Relaxed structures from a DFT study of N at the coincidence interface of Mo(001) with TiN(001)

They can include metastable forms and reference structures, such as a clean host or a free molecule. Learned potentials proposed many of the starting structures, and made any amorphous part.

A periodic cell (Mo74N37Ti36), relaxed in r2SCAN with the first 26 atoms held:
147
Lattice="6.3013 6.3013 0 -6.3013 6.3013 0 -0.3913 -0.3913 23.6406" pbc="T T T"
Ti 0.128 2.231 19.224
N -2.032 6.373 19.151
Ti 2.118 4.221 19.257
N -4.114 4.291 19.339
Ti 0.077 6.375 19.267
Ti -2.03 8.482 19.267
Ti 2.101 8.51 19.252
Ti 0.106 10.506 19.252
Ti -2.035 4.213 19.351
N 0.045 4.298 19.352
N 4.235 4.281 19.358
N 2.178 6.338 19.358
Ti -4.191 6.37 19.351
Ti 4.269 6.372 19.354
N 0.043 8.448 19.354
N -4.107 8.45 19.352
N 0.029 0.049 19.465
N -2.054 2.132 19.465
Mo -3.588 4.816 21.495
Mo -0.289 4.812 21.5
Mo 2.977 5.08 21.509
Mo -3.592 8.115 21.5
Mo -0.277 8.128 21.508
Mo -0.518 1.585 21.584
Mo 3.044 7.966 21.555
Mo -0.438 11.449 21.555
Mo 0.069 2.171 0.984
Mo -3.088 5.318 0.968
Mo 0.055 5.321 0.966
Mo 3.194 5.297 0.972
Mo -3.082 8.459 0.968
Mo 0.049 8.453 0.968
Mo 3.19 8.47 0.989
Mo 0.066 11.596 0.988
Mo -1.521 3.743 2.519
Mo 1.633 3.736 2.51
Mo -4.662 6.882 2.519
Mo -1.518 6.886 2.499
Mo 1.624 6.883 2.517
Mo -1.519 10.028 2.516
Mo 1.629 10.032 2.526
Mo 4.78 6.883 2.568
Mo 0.057 2.161 4.103
Mo -3.093 5.31 4.108
Mo 0.058 5.318 4.118
Mo 3.206 5.308 4.12
Mo -3.088 8.462 4.119
Mo 0.057 8.462 4.13
Mo 3.197 8.46 4.128
Mo 0.056 11.601 4.127
Mo -1.525 3.737 5.656
Mo 1.641 3.744 5.651
Mo -4.668 6.878 5.655
Mo -1.523 6.881 5.668
Mo 1.633 6.884 5.681
Mo 4.768 6.87 5.673
Mo -1.519 10.036 5.681
Mo 1.633 10.036 5.692
Mo 0.053 2.156 7.167
Mo -3.083 5.32 7.235
Mo 0.062 5.343 7.265
Mo 3.205 5.306 7.264
Mo -3.061 8.466 7.264
Mo 0.054 8.458 7.257
Mo 3.175 8.465 7.268
Mo 0.062 11.579 7.269
Mo -1.38 3.591 8.739
Mo 1.5 3.602 8.741
Mo -4.811 7.023 8.737
Mo 4.899 7 8.737
Mo -1.623 6.78 8.824
Mo 1.714 6.783 8.835
Mo -1.619 10.117 8.835
Mo 1.763 10.166 8.867
Mo 0.138 8.539 10.016
Mo 0.057 2.156 10.569
Mo 2.814 8.425 10.609
Mo 0.023 11.217 10.611
Mo 0.114 5.875 10.783
N -1.982 6.423 10.846
Mo -2.532 8.52 10.779
Mo -2.155 4.323 10.965
Mo 2.265 4.37 11.002
Mo -4.081 6.249 10.966
Mo 4.105 6.206 10.993
Ti 0.072 8.476 12.633
N 0.048 2.151 12.908
Ti -2.001 6.403 12.944
N 0.072 6.359 12.899
N -2.045 8.477 12.897
N 2.181 8.455 12.864
N 0.051 10.584 12.865
Ti 0.056 0.111 12.977
Ti -1.993 2.16 12.977
Ti 2.095 2.158 12.982
Ti -4.203 4.2 12.98
Ti 0.054 4.198 12.982
N -2.046 4.256 13.022
N 2.155 4.258 13.041
N -4.149 6.359 13.022
Ti 2.116 6.419 13.023
N 4.254 6.357 13.028
Ti -1.986 10.52 13.023
Ti -2.045 4.257 15.049
Ti -4.147 6.358 15.049
Ti 0.06 6.387 15.047
Ti -2.016 8.466 15.046
N 0.061 8.466 15.027
N -2.052 2.161 15.091
Ti 0.058 2.162 15.124
N -4.141 4.264 15.061
N 0.053 4.269 15.079
Ti 2.15 4.253 15.072
N 4.259 4.265 15.083
N -6.244 6.353 15.092
N -2.039 6.366 15.05
N 2.162 6.363 15.083
Ti 4.262 6.364 15.075
N -4.135 8.457 15.079
Ti 2.138 8.471 15.084
Ti 0.065 10.543 15.084
Ti 0.041 0.058 17.248
Ti -2.046 2.144 17.247
N 0.057 2.161 17.192
Ti -4.123 4.282 17.186
N -2.044 4.251 17.207
Ti 0.036 4.284 17.203
N 2.158 4.262 17.187
Ti 4.259 4.291 17.204
N -4.154 6.361 17.207
Ti -2.052 6.354 17.196
N 0.065 6.366 17.183
Ti 2.187 6.363 17.204
N 4.264 6.368 17.232
Ti -4.121 8.441 17.203
Ti 0.045 8.45 17.2
N -2.039 8.47 17.183
N 2.159 8.464 17.188
N 0.059 10.564 17.188
Mo -1.912 6.493 22.94
Mo 1.241 3.345 22.986
Mo -1.91 3.367 23.024
Mo -5.037 6.496 23.024
Mo 1.222 6.497 22.983
Mo -1.907 9.628 22.983
Mo 1.232 9.636 22.995
Mo 4.384 6.487 23.173

A slab (Mo74N37Ti36), relaxed in r2SCAN with the first 26 atoms held:
147
Lattice="6.3013 6.3013 0 -6.3013 6.3013 0 0 0 35.49" pbc="T T F"
Ti 0.128 2.231 12.841
N -2.032 6.373 12.768
Ti 2.118 4.221 12.874
Ti 0.077 6.375 12.884
Ti -2.03 8.482 12.884
Ti 2.101 8.51 12.869
Ti 0.106 10.506 12.869
Ti -2.035 4.213 12.968
N -4.114 4.291 12.956
N 0.045 4.298 12.969
N 4.235 4.281 12.975
N 2.178 6.338 12.975
Ti -4.191 6.37 12.968
Ti 4.269 6.372 12.971
N 0.043 8.448 12.971
N -4.107 8.45 12.969
N 0.029 0.049 13.082
N -2.054 2.132 13.082
Mo -3.588 4.816 15.112
Mo -0.289 4.812 15.117
Mo 2.977 5.08 15.126
Mo -3.592 8.115 15.117
Mo -0.277 8.128 15.126
Mo -0.518 1.585 15.201
Mo 3.044 7.966 15.172
Mo -0.438 11.449 15.172
N 0.052 2.156 6.526
N -2.043 4.259 6.495
N 2.16 4.264 6.509
N -4.146 6.362 6.495
N 0.057 6.362 6.499
N 4.257 6.361 6.512
N -2.044 8.463 6.498
N 2.162 8.458 6.517
N 0.053 10.567 6.517
Ti 0.056 0.059 6.684
Ti -2.044 2.161 6.684
Ti 2.158 2.158 6.675
Ti -4.143 4.262 6.677
Ti 0.055 4.262 6.675
Ti 4.256 4.261 6.679
Ti -2.044 6.361 6.652
Ti 2.158 6.36 6.679
Ti 0.055 8.46 6.673
N -2.045 6.36 8.646
N 0.056 0.06 8.691
N -2.043 2.16 8.691
Ti 0.06 2.164 8.717
N 2.158 2.157 8.674
N -4.142 4.264 8.68
Ti -2.045 4.257 8.668
N 0.053 4.262 8.674
Ti 2.15 4.254 8.69
N 4.258 4.261 8.679
Ti -4.149 6.361 8.668
Ti 0.061 6.362 8.677
N 2.157 6.362 8.679
Ti 4.259 6.363 8.691
Ti -2.044 8.465 8.676
N 0.055 8.46 8.669
Ti 2.152 8.468 8.702
Ti 0.062 10.557 8.701
Ti 0.04 0.058 10.831
Ti -2.046 2.143 10.833
N 0.057 2.161 10.809
N -2.043 4.249 10.832
Ti -4.121 4.285 10.79
Ti 0.038 4.279 10.782
N 2.155 4.259 10.808
Ti 4.254 4.294 10.809
Ti -2.057 6.348 10.799
N -4.156 6.362 10.831
N 0.064 6.363 10.81
Ti 2.19 6.358 10.807
Ti -4.126 8.443 10.782
N -2.042 8.47 10.81
Ti 0.046 8.452 10.769
N 2.158 8.463 10.813
N 0.058 10.563 10.813
N 4.263 6.367 10.853
Mo 1.244 3.345 16.614
Mo -1.908 3.364 16.648
Mo -5.039 6.494 16.649
Mo -1.912 6.489 16.564
Mo 1.224 6.497 16.609
Mo -1.905 9.626 16.61
Mo 1.233 9.635 16.625
Mo 4.384 6.484 16.805
Mo -3.479 4.921 18.235
Mo -0.335 4.927 18.23
Mo 2.805 4.902 18.233
Mo -3.473 8.064 18.231
Mo -0.342 8.058 18.227
Mo 2.796 8.074 18.247
Mo -0.323 1.775 18.259
Mo -0.325 11.197 18.25
Mo -1.91 3.347 19.791
Mo 1.242 3.338 19.795
Mo -5.052 6.488 19.792
Mo -1.91 6.489 19.768
Mo 1.234 6.485 19.789
Mo -1.912 9.631 19.79
Mo 1.239 9.638 19.805
Mo 4.392 6.487 19.853
Mo -0.332 1.762 21.395
Mo -3.485 4.913 21.385
Mo -0.332 4.914 21.383
Mo 2.816 4.908 21.39
Mo -3.484 8.062 21.387
Mo -0.339 8.058 21.375
Mo 2.813 8.06 21.385
Mo -0.335 11.209 21.393
Mo -1.913 3.332 22.925
Mo -5.065 6.485 22.936
Mo 1.245 3.337 22.953
Mo -1.908 6.491 22.951
Mo 1.24 6.485 22.964
Mo 4.389 6.479 22.976
Mo -1.91 9.635 22.965
Mo 1.236 9.632 22.982
Mo -0.339 1.739 24.526
Mo -3.495 4.91 24.536
Mo -0.317 4.946 24.529
Mo 2.825 4.916 24.537
Mo 2.792 8.039 24.512
Mo -3.455 8.065 24.544
Mo -0.328 8.064 24.508
Mo -0.34 11.189 24.535
Mo -1.92 3.333 25.963
Mo 1.23 3.337 26.098
Mo -5.071 6.477 26.073
Mo 4.385 6.494 26.148
Mo -1.896 6.493 26.151
Mo 1.221 6.494 26.169
Mo -1.881 9.625 26.161
Mo 1.251 9.626 26.18
Mo -0.392 7.977 27.521
Mo 2.735 4.832 27.602
Mo 2.984 8.161 27.562
Mo -0.25 11.312 27.597
Mo -0.308 1.828 27.72
Mo -0.38 4.736 27.672
Mo -3.432 4.878 27.68
Mo -3.579 8.043 27.68
N -1.97 3.369 28.1
Mo 1.365 3.355 29.03
Mo -5.056 6.485 28.984

A slab (Mo73N37Ti36), relaxed in r2SCAN with the first 26 atoms held:
146
Lattice="6.3013 6.3013 0 -6.3013 6.3013 0 0 0 35.49" pbc="T T F"
Ti 0.128 2.231 12.841
N -2.032 6.373 12.768
Ti 2.118 4.221 12.874
Ti 0.077 6.375 12.884
Ti -2.03 8.482 12.884
Ti 2.101 8.51 12.869
Ti 0.106 10.506 12.869
Ti -2.035 4.213 12.968
N -4.114 4.291 12.956
N 0.045 4.298 12.969
N 4.235 4.281 12.975
N 2.178 6.338 12.975
Ti -4.191 6.37 12.968
Ti 4.269 6.372 12.971
N 0.043 8.448 12.971
N -4.107 8.45 12.969
N 0.029 0.049 13.082
N -2.054 2.132 13.082
Mo -3.588 4.816 15.112
Mo -0.289 4.812 15.117
Mo 2.977 5.08 15.126
Mo -3.592 8.115 15.117
Mo -0.277 8.128 15.126
Mo -0.518 1.585 15.201
Mo 3.044 7.966 15.172
Mo -0.438 11.449 15.172
N 0.052 2.156 6.526
N -2.043 4.259 6.495
N 2.16 4.264 6.509
N -4.146 6.362 6.495
N 0.057 6.362 6.499
N 4.257 6.361 6.512
N -2.044 8.463 6.498
N 2.162 8.458 6.517
N 0.053 10.567 6.517
Ti 0.056 0.059 6.684
Ti -2.044 2.161 6.684
Ti 2.157 2.158 6.675
Ti -4.143 4.262 6.677
Ti 0.055 4.263 6.675
Ti 4.256 4.261 6.679
Ti -2.045 6.361 6.652
Ti 2.158 6.36 6.679
Ti 0.055 8.46 6.673
N -2.045 6.361 8.646
N 0.056 0.06 8.691
N -2.043 2.16 8.691
Ti 0.06 2.164 8.717
N 2.158 2.157 8.674
N -4.142 4.264 8.68
Ti -2.045 4.257 8.668
N 0.053 4.262 8.674
Ti 2.15 4.254 8.69
N 4.259 4.261 8.679
Ti -4.149 6.361 8.668
Ti 0.061 6.362 8.676
N 2.157 6.363 8.679
Ti 4.259 6.363 8.692
Ti -2.043 8.465 8.676
N 0.055 8.46 8.669
Ti 2.152 8.468 8.702
Ti 0.063 10.557 8.701
Ti 0.039 0.058 10.831
Ti -2.046 2.143 10.833
N 0.057 2.161 10.809
N -2.043 4.249 10.832
Ti -4.121 4.285 10.791
Ti 0.038 4.279 10.782
N 2.155 4.259 10.808
Ti 4.254 4.294 10.809
Ti -2.057 6.348 10.799
N -4.156 6.362 10.831
N 0.064 6.363 10.81
Ti 2.19 6.358 10.807
Ti -4.126 8.443 10.782
N -2.042 8.47 10.81
Ti 0.046 8.452 10.77
N 2.158 8.463 10.813
N 0.058 10.563 10.813
N 4.263 6.367 10.853
Mo 1.242 3.346 16.616
Mo -1.913 6.489 16.566
Mo 1.224 6.497 16.616
Mo -1.907 9.626 16.613
Mo 1.232 9.636 16.627
Mo -1.909 3.363 16.654
Mo -5.04 6.494 16.654
Mo 4.383 6.486 16.809
Mo -3.48 4.921 18.235
Mo -0.337 4.927 18.231
Mo 2.801 4.904 18.235
Mo -3.474 8.066 18.231
Mo -0.343 8.058 18.229
Mo 2.795 8.075 18.249
Mo -0.328 11.198 18.249
Mo -0.325 1.776 18.258
Mo -1.912 3.347 19.805
Mo 1.239 3.337 19.797
Mo -5.054 6.487 19.801
Mo -1.912 6.49 19.771
Mo 1.231 6.485 19.799
Mo -1.916 9.631 19.79
Mo 1.237 9.637 19.808
Mo 4.39 6.487 19.856
Mo -0.337 1.763 21.392
Mo -3.484 4.91 21.38
Mo -0.336 4.913 21.383
Mo 2.811 4.91 21.388
Mo -3.485 8.063 21.382
Mo -0.341 8.06 21.379
Mo 2.813 8.062 21.387
Mo -0.339 11.208 21.388
Mo -5.064 6.481 22.944
Mo -1.913 3.33 22.964
Mo 1.238 3.34 22.952
Mo -1.908 6.483 22.952
Mo 1.239 6.487 22.989
Mo 4.384 6.484 22.979
Mo -1.913 9.633 22.96
Mo 1.238 9.629 22.983
Mo -0.367 1.767 24.524
Mo -3.476 4.885 24.52
Mo -0.342 4.931 24.538
Mo 2.813 4.927 24.537
Mo -3.455 8.067 24.523
Mo -0.327 8.057 24.522
Mo 2.8 8.059 24.523
Mo -0.349 11.185 24.519
Mo -5.062 6.471 25.983
Mo 1.237 3.332 26.085
Mo -1.898 6.486 26.148
Mo -1.922 3.316 26.153
Mo 1.237 6.505 26.202
Mo 4.374 6.485 26.155
Mo -1.905 9.618 26.151
Mo 1.237 9.622 26.19
Mo -0.485 8.078 27.543
Mo 2.951 8.075 27.541
Mo -0.191 1.737 27.65
Mo -0.286 4.808 27.619
Mo 2.749 4.8 27.62
Mo -3.57 5.062 27.568
Mo -3.626 8.031 27.65
Mo -0.248 11.358 27.569
N -5.063 6.435 28.134
Mo 1.233 3.394 29.007

A slab (Mo74N37Ti36), relaxed in r2SCAN with the first 26 atoms held:
147
Lattice="6.3013 6.3013 0 -6.3013 6.3013 0 0 0 35.49" pbc="T T F"
Ti 0.128 2.231 12.841
N -2.032 6.373 12.768
Ti 2.118 4.221 12.874
Ti 0.077 6.375 12.884
Ti -2.03 8.482 12.884
Ti 2.101 8.51 12.869
Ti 0.106 10.506 12.869
Ti -2.035 4.213 12.968
N -4.114 4.291 12.956
N 0.045 4.298 12.969
N 4.235 4.281 12.975
N 2.178 6.338 12.975
Ti -4.191 6.37 12.968
Ti 4.269 6.372 12.971
N 0.043 8.448 12.971
N -4.107 8.45 12.969
N 0.029 0.049 13.082
N -2.054 2.132 13.082
Mo -3.588 4.816 15.112
Mo -0.289 4.812 15.117
Mo 2.977 5.08 15.126
Mo -3.592 8.115 15.117
Mo -0.277 8.128 15.126
Mo -0.518 1.585 15.201
Mo 3.044 7.966 15.172
Mo -0.438 11.449 15.172
N 0.052 2.156 6.526
N -2.043 4.259 6.495
N 2.16 4.264 6.509
N -4.146 6.362 6.495
N 0.057 6.362 6.499
N 4.257 6.361 6.512
N -2.044 8.463 6.498
N 2.162 8.458 6.517
N 0.053 10.567 6.517
Ti 0.056 0.059 6.684
Ti -2.045 2.161 6.684
Ti 2.158 2.158 6.675
Ti -4.143 4.262 6.677
Ti 0.055 4.262 6.675
Ti 4.256 4.261 6.679
Ti -2.044 6.361 6.653
Ti 2.158 6.36 6.679
Ti 0.055 8.46 6.673
N -2.045 6.361 8.646
N 0.056 0.06 8.691
N -2.043 2.16 8.691
Ti 0.06 2.164 8.718
N 2.158 2.157 8.674
N -4.142 4.264 8.68
Ti -2.045 4.257 8.668
N 0.053 4.262 8.674
Ti 2.15 4.254 8.69
N 4.258 4.261 8.679
Ti -4.149 6.361 8.668
Ti 0.061 6.362 8.677
N 2.158 6.363 8.679
Ti 4.259 6.363 8.692
Ti -2.043 8.465 8.676
N 0.055 8.46 8.669
Ti 2.151 8.468 8.702
Ti 0.062 10.557 8.701
Ti 0.039 0.058 10.831
Ti -2.046 2.143 10.833
N 0.057 2.162 10.809
N -2.043 4.249 10.832
Ti -4.121 4.285 10.791
Ti 0.038 4.279 10.782
N 2.155 4.259 10.808
Ti 4.254 4.294 10.809
Ti -2.057 6.348 10.798
N -4.156 6.362 10.831
N 0.064 6.363 10.81
Ti 2.19 6.358 10.808
Ti -4.126 8.443 10.781
N -2.042 8.47 10.81
Ti 0.046 8.452 10.769
N 2.158 8.463 10.813
N 0.058 10.563 10.813
N 4.263 6.367 10.853
Mo 1.241 3.344 16.614
Mo -1.914 6.488 16.56
Mo 1.223 6.496 16.612
Mo -1.907 9.625 16.61
Mo 1.232 9.635 16.621
Mo -1.909 3.363 16.653
Mo -5.041 6.494 16.653
Mo 4.383 6.484 16.803
Mo -3.48 4.922 18.235
Mo -0.338 4.926 18.23
Mo 2.801 4.902 18.234
Mo -3.476 8.064 18.232
Mo -0.345 8.056 18.228
Mo 2.795 8.073 18.248
Mo -0.326 1.774 18.259
Mo -0.328 11.198 18.25
Mo -1.913 3.345 19.803
Mo 1.238 3.336 19.793
Mo -5.056 6.484 19.803
Mo -1.913 6.489 19.763
Mo 1.23 6.483 19.794
Mo 4.389 6.485 19.848
Mo -1.915 9.63 19.788
Mo 1.237 9.636 19.796
Mo -0.337 1.76 21.397
Mo -3.484 4.913 21.385
Mo -0.34 4.911 21.383
Mo 2.812 4.907 21.387
Mo -3.486 8.059 21.389
Mo -0.343 8.056 21.376
Mo 2.815 8.058 21.384
Mo -0.34 11.211 21.392
Mo -1.918 6.48 22.936
Mo 1.236 9.63 22.945
Mo -1.911 3.331 22.96
Mo 1.237 3.335 22.953
Mo -5.066 6.486 22.959
Mo 1.239 6.482 22.974
Mo 4.391 6.48 22.963
Mo -1.917 9.635 22.956
Mo -0.355 1.757 24.546
Mo -3.459 4.918 24.529
Mo -0.342 4.922 24.537
Mo 2.813 4.918 24.534
Mo -0.352 8.042 24.511
Mo 2.824 8.043 24.511
Mo -3.47 8.056 24.547
Mo -0.369 11.219 24.529
Mo 1.237 9.63 25.979
Mo -1.92 3.325 26.149
Mo 1.239 3.341 26.075
Mo -5.064 6.468 26.1
Mo -1.907 9.625 26.147
Mo -1.912 6.477 26.152
Mo 1.235 6.486 26.164
Mo 4.383 6.476 26.158
Mo -0.327 4.877 27.611
Mo 2.784 4.861 27.608
Mo -0.287 8.178 27.567
Mo 2.75 8.18 27.563
Mo -0.284 1.754 27.669
Mo -3.616 4.899 27.66
Mo -3.538 8.047 27.67
Mo -0.206 11.197 27.663
N 1.232 9.552 28.105
Mo 1.229 3.362 28.949
Mo -5.063 6.551 29.009

A slab (Mo74N37Ti36), relaxed in r2SCAN with the first 26 atoms held:
147
Lattice="6.3013 6.3013 0 -6.3013 6.3013 0 0 0 35.49" pbc="T T F"
Ti 0.128 2.231 12.841
N -2.032 6.373 12.768
Ti 2.118 4.221 12.874
Ti 0.077 6.375 12.884
Ti -2.03 8.482 12.884
Ti 2.101 8.51 12.869
Ti 0.106 10.506 12.869
Ti -2.035 4.213 12.968
N -4.114 4.291 12.956
N 0.045 4.298 12.969
N 4.235 4.281 12.975
N 2.178 6.338 12.975
Ti -4.191 6.37 12.968
Ti 4.269 6.372 12.971
N 0.043 8.448 12.971
N -4.107 8.45 12.969
N 0.029 0.049 13.082
N -2.054 2.132 13.082
Mo -3.588 4.816 15.112
Mo -0.289 4.812 15.117
Mo 2.977 5.08 15.126
Mo -3.592 8.115 15.117
Mo -0.277 8.128 15.126
Mo -0.518 1.585 15.201
Mo 3.044 7.966 15.172
Mo -0.438 11.449 15.172
N 1.101 3.206 4.892
Ti 2.041 2.269 6.19
Ti 0.164 4.147 6.19
N -2.025 4.245 6.466
N 0.072 6.345 6.469
N -4.16 6.38 6.466
N 4.259 6.362 6.55
N -2.06 8.478 6.469
N 2.156 8.463 6.527
N 0.058 10.561 6.527
Ti -2.044 6.361 6.605
N -0.027 2.077 6.719
Ti -2.058 2.159 6.708
Ti -4.152 4.253 6.666
N 2.242 4.346 6.707
Ti -6.247 6.346 6.708
Ti 2.159 6.379 6.702
Ti 0.063 8.468 6.662
Ti -2.027 10.563 6.702
Ti -2.01 4.265 8.64
Ti 0.053 6.32 8.648
Ti -4.14 6.396 8.641
N -2.045 6.36 8.609
Ti -2.086 8.458 8.647
N -2.048 2.162 8.701
Ti 0.094 2.198 8.735
N 2.158 2.157 8.66
Ti 2.118 4.221 8.71
N -4.128 4.277 8.664
N 0.053 4.262 8.66
N -6.243 6.357 8.702
N 2.155 6.366 8.69
Ti 4.257 6.361 8.719
N 0.04 8.446 8.652
Ti 2.137 8.483 8.706
Ti 0.078 10.541 8.706
N -2.04 10.56 8.69
Ti 0.041 8.447 10.749
Ti 0.044 0.059 10.824
Ti -2.045 2.148 10.825
N 0.059 2.163 10.814
Ti -4.117 4.288 10.768
N -2.039 4.251 10.82
Ti 0.033 4.278 10.84
N 2.154 4.257 10.811
Ti 4.256 4.29 10.807
Ti -2.055 6.35 10.78
N -4.154 6.366 10.82
N 0.063 6.357 10.801
Ti 2.185 6.36 10.806
Ti -4.127 8.438 10.84
N -2.049 8.468 10.801
N 2.157 8.465 10.819
N 0.06 10.562 10.819
N 4.263 6.367 10.862
Mo 1.241 3.346 16.615
Mo -1.914 6.491 16.565
Mo 1.225 6.498 16.615
Mo -1.907 9.629 16.612
Mo 1.232 9.637 16.626
Mo -1.91 3.365 16.652
Mo -5.04 6.495 16.651
Mo 4.383 6.488 16.804
Mo -3.481 4.925 18.234
Mo -0.339 4.932 18.229
Mo 2.801 4.907 18.233
Mo -3.475 8.067 18.231
Mo -0.344 8.061 18.227
Mo 2.794 8.078 18.247
Mo -0.326 1.779 18.258
Mo -0.328 11.201 18.25
Mo 1.239 3.344 19.793
Mo -1.912 3.352 19.804
Mo -5.055 6.493 19.801
Mo -1.913 6.495 19.77
Mo 1.23 6.491 19.797
Mo -1.916 9.637 19.789
Mo 1.237 9.644 19.807
Mo 4.389 6.492 19.853
Mo -0.337 1.769 21.393
Mo -3.487 4.918 21.382
Mo -0.338 4.92 21.38
Mo 2.81 4.916 21.385
Mo -3.487 8.068 21.383
Mo -0.342 8.067 21.375
Mo 2.813 8.069 21.384
Mo -0.337 11.217 21.39
Mo 1.237 3.345 22.942
Mo -5.065 6.492 22.945
Mo -1.915 3.342 22.96
Mo -1.913 6.493 22.95
Mo 1.238 6.496 22.978
Mo 4.387 6.493 22.975
Mo -1.913 9.645 22.955
Mo 1.237 9.641 22.98
Mo -0.359 1.769 24.528
Mo -3.485 4.903 24.528
Mo -0.343 4.935 24.527
Mo 2.813 4.931 24.525
Mo -3.466 8.067 24.528
Mo -0.329 8.067 24.511
Mo 2.801 8.069 24.512
Mo -0.341 11.203 24.527
Mo -1.935 3.333 26.144
Mo 1.238 3.353 26.066
Mo -5.064 6.481 26.066
Mo -1.894 6.502 26.14
Mo 4.365 6.502 26.144
Mo -1.892 9.633 26.138
Mo 1.236 6.511 26.177
Mo 1.237 9.626 26.179
Mo -0.469 8.068 27.527
Mo 2.929 8.067 27.525
Mo -0.248 1.771 27.649
Mo -0.272 4.828 27.593
Mo 2.741 4.816 27.595
Mo -3.556 5.012 27.595
Mo -3.575 8.067 27.648
Mo -0.27 11.316 27.596
Mo 1.235 3.359 28.992
Mo -5.064 6.478 28.99

A slab (Mo74N37Ti36), relaxed in r2SCAN with the first 26 atoms held:
147
Lattice="6.3013 6.3013 0 -6.3013 6.3013 0 0 0 35.49" pbc="T T F"
Ti 0.128 2.231 12.841
N -2.032 6.373 12.768
Ti 2.118 4.221 12.874
Ti 0.077 6.375 12.884
Ti -2.03 8.482 12.884
Ti 2.101 8.51 12.869
Ti 0.106 10.506 12.869
Ti -2.035 4.213 12.968
N -4.114 4.291 12.956
N 0.045 4.298 12.969
N 4.235 4.281 12.975
N 2.178 6.338 12.975
Ti -4.191 6.37 12.968
Ti 4.269 6.372 12.971
N 0.043 8.448 12.971
N -4.107 8.45 12.969
N 0.029 0.049 13.082
N -2.054 2.132 13.082
Mo -3.588 4.816 15.112
Mo -0.289 4.812 15.117
Mo 2.977 5.08 15.126
Mo -3.592 8.115 15.117
Mo -0.277 8.128 15.126
Mo -0.518 1.585 15.201
Mo 3.044 7.966 15.172
Mo -0.438 11.449 15.172
N 0.593 2.698 5.392
N -0.017 2.087 6.5
N -2.045 4.251 6.497
N 0.051 6.349 6.502
N -4.154 6.361 6.497
N 4.252 6.356 6.532
N -2.057 8.457 6.501
N 2.142 8.459 6.51
N 0.054 10.547 6.51
Ti 2.154 2.186 6.558
Ti 0.081 4.259 6.558
N 2.224 4.327 6.607
Ti -2.047 6.359 6.643
Ti -2.134 2.145 6.696
Ti -4.142 4.263 6.679
Ti 4.253 4.256 6.699
Ti -6.261 6.271 6.696
Ti 2.153 6.357 6.699
Ti 0.063 8.468 6.673
N -2.046 6.359 8.638
N 0.056 0.06 8.695
N -2.043 2.16 8.694
Ti 0.074 2.178 8.713
Ti 2.139 4.243 8.707
N -4.141 4.265 8.682
Ti -2.034 4.256 8.662
N 0.051 4.263 8.653
N 4.259 4.259 8.691
Ti 0.057 6.349 8.685
Ti -4.15 6.373 8.663
N 2.155 6.363 8.691
Ti 4.263 6.368 8.704
N -4.143 8.457 8.652
Ti -2.057 8.462 8.684
N 0.05 8.456 8.668
Ti 2.152 8.469 8.703
Ti 0.064 10.557 8.703
Ti 0.041 0.061 10.817
Ti -2.043 2.145 10.819
N 0.059 2.163 10.794
N -2.044 4.249 10.83
Ti -4.119 4.286 10.79
Ti 0.033 4.278 10.804
N 2.155 4.259 10.811
Ti 4.256 4.293 10.815
Ti -2.058 6.348 10.792
N -4.156 6.361 10.83
N 0.064 6.358 10.81
Ti 2.189 6.36 10.813
Ti -4.127 8.439 10.803
Ti 0.041 8.447 10.766
N -2.047 8.47 10.81
N 2.156 8.464 10.818
N 0.059 10.561 10.817
N 4.262 6.366 10.857
Mo 1.241 3.347 16.615
Mo -1.914 6.491 16.565
Mo 1.223 6.498 16.614
Mo -1.908 9.628 16.611
Mo 1.231 9.637 16.626
Mo -1.91 3.366 16.651
Mo -5.04 6.496 16.651
Mo 4.382 6.486 16.806
Mo -3.482 4.924 18.234
Mo -0.34 4.931 18.229
Mo 2.8 4.907 18.232
Mo -3.477 8.067 18.231
Mo -0.345 8.061 18.227
Mo 2.792 8.078 18.247
Mo -0.329 11.2 18.25
Mo -0.327 1.778 18.258
Mo 1.237 3.343 19.793
Mo -1.914 3.351 19.804
Mo -5.057 6.492 19.8
Mo -1.915 6.494 19.77
Mo 1.228 6.49 19.797
Mo -1.918 9.636 19.788
Mo 1.235 9.643 19.806
Mo 4.387 6.492 19.854
Mo -0.34 1.768 21.392
Mo -3.49 4.917 21.382
Mo -0.34 4.919 21.38
Mo 2.808 4.915 21.384
Mo -3.49 8.067 21.383
Mo -0.344 8.067 21.375
Mo 2.81 8.069 21.384
Mo -0.339 11.217 21.39
Mo 1.234 3.344 22.942
Mo -5.068 6.491 22.944
Mo -1.918 3.341 22.96
Mo -1.916 6.492 22.95
Mo 1.235 6.496 22.977
Mo 4.384 6.492 22.975
Mo -1.916 9.644 22.954
Mo 1.234 9.64 22.979
Mo -0.362 1.768 24.528
Mo -3.489 4.902 24.528
Mo -0.346 4.935 24.527
Mo 2.809 4.93 24.525
Mo -3.469 8.066 24.528
Mo -0.333 8.066 24.51
Mo 2.797 8.068 24.511
Mo -0.344 11.202 24.527
Mo -1.939 3.333 26.142
Mo 1.234 3.353 26.065
Mo -5.068 6.481 26.065
Mo -1.898 6.501 26.139
Mo 4.361 6.502 26.143
Mo -1.895 9.632 26.137
Mo 1.232 6.51 26.176
Mo 1.233 9.625 26.178
Mo -0.471 8.067 27.526
Mo 2.926 8.067 27.524
Mo -0.253 1.77 27.648
Mo -0.276 4.827 27.593
Mo 2.737 4.815 27.595
Mo -3.56 5.011 27.595
Mo -3.579 8.066 27.648
Mo -0.274 11.315 27.596
Mo 1.23 3.358 28.992
Mo -5.068 6.478 28.99
